Relaxed structures: CuAl2PSe2

In CuAl2PSe2, every P atom was replaced by N, As or Sb. Each began in the structure of CuAl2PSe2, and the atoms and the lattice relaxed within its symmetry.

CuAl2PSe2 (I-4m2), relaxed in MS-B86bl (VASP):
{"group": "I-4m2", "cell": {"a": 3.918, "c": 16.847}, "sites": [["Al", "4e", 0, 0, 0.3307], ["Cu", "2a", 0, 0, 0], ["P", "2c", 0, 0.5, 0.25], ["Se", "4f", 0, 0.5, 0.5836]]}

CuAl2NSe2 (I-4m2), relaxed in PBEsol (VASP):
{"group": "I-4m2", "cell": {"a": 3.607, "c": 15.602}, "sites": [["Al", "4e", 0, 0, 0.305], ["Cu", "2a", 0, 0, 0], ["N", "2c", 0, 0.5, 0.25], ["Se", "4f", 0, 0.5, 0.5962]]}

CuAl2NSe2 (I-4m2), relaxed in MS-B86bl (VASP):
{"group": "I-4m2", "cell": {"a": 3.625, "c": 15.765}, "sites": [["Al", "4e", 0, 0, 0.3052], ["Cu", "2a", 0, 0, 0], ["N", "2c", 0, 0.5, 0.25], ["Se", "4f", 0, 0.5, 0.5969]]}

CuAl2AsSe2 (I-4m2), relaxed in r2SCAN (VASP):
{"group": "I-4m2", "cell": {"a": 3.954, "c": 16.907}, "sites": [["Al", "4e", 0, 0, 0.3344], ["As", "2c", 0, 0.5, 0.25], ["Cu", "2a", 0, 0, 0], ["Se", "4f", 0, 0.5, 0.5821]]}

CuAl2AsSe2 (I-4m2), relaxed in PBEsol (VASP):
{"group": "I-4m2", "cell": {"a": 3.951, "c": 16.812}, "sites": [["Al", "4e", 0, 0, 0.3351], ["As", "2c", 0, 0.5, 0.25], ["Cu", "2a", 0, 0, 0], ["Se", "4f", 0, 0.5, 0.5801]]}

CuAl2AsSe2 (I-4m2), relaxed in MS-B86bl (VASP):
{"group": "I-4m2", "cell": {"a": 3.981, "c": 16.983}, "sites": [["Al", "4e", 0, 0, 0.3347], ["As", "2c", 0, 0.5, 0.25], ["Cu", "2a", 0, 0, 0], ["Se", "4f", 0, 0.5, 0.5812]]}

CuAl2SbSe2 (I-4m2), relaxed in PBEsol (VASP):
{"group": "I-4m2", "cell": {"a": 4.093, "c": 17.116}, "sites": [["Al", "4e", 0, 0, 0.3445], ["Cu", "2a", 0, 0, 0], ["Sb", "2c", 0, 0.5, 0.25], ["Se", "4f", 0, 0.5, 0.5746]]}

CuAl2SbSe2 (I-4m2), relaxed in MS-B86bl (VASP):
{"group": "I-4m2", "cell": {"a": 4.123, "c": 17.318}, "sites": [["Al", "4e", 0, 0, 0.344], ["Cu", "2a", 0, 0, 0], ["Sb", "2c", 0, 0.5, 0.25], ["Se", "4f", 0, 0.5, 0.5759]]}

CuAl2AsSe2 (I-4m2), held on the lattice of CuAl2PSe2, relaxed in r2SCAN (VASP):
{"group": "I-4m2", "cell": {"a": 3.894, "c": 16.776}, "sites": [["Al", "4e", 0, 0, 0.3346], ["As", "2c", 0, 0.5, 0.25], ["Cu", "2a", 0, 0, 0], ["Se", "4f", 0, 0.5, 0.5817]]}

CuAl2AsSe2 (I-4m2), held on the lattice of CuAl2PSe2, relaxed in PBEsol (VASP):
{"group": "I-4m2", "cell": {"a": 3.892, "c": 16.668}, "sites": [["Al", "4e", 0, 0, 0.3352], ["As", "2c", 0, 0.5, 0.25], ["Cu", "2a", 0, 0, 0], ["Se", "4f", 0, 0.5, 0.5799]]}

CuAl2AsSe2 (I-4m2), held on the lattice of CuAl2PSe2, relaxed in MS-B86bl (VASP):
{"group": "I-4m2", "cell": {"a": 3.918, "c": 16.847}, "sites": [["Al", "4e", 0, 0, 0.335], ["As", "2c", 0, 0.5, 0.25], ["Cu", "2a", 0, 0, 0], ["Se", "4f", 0, 0.5, 0.5808]]}
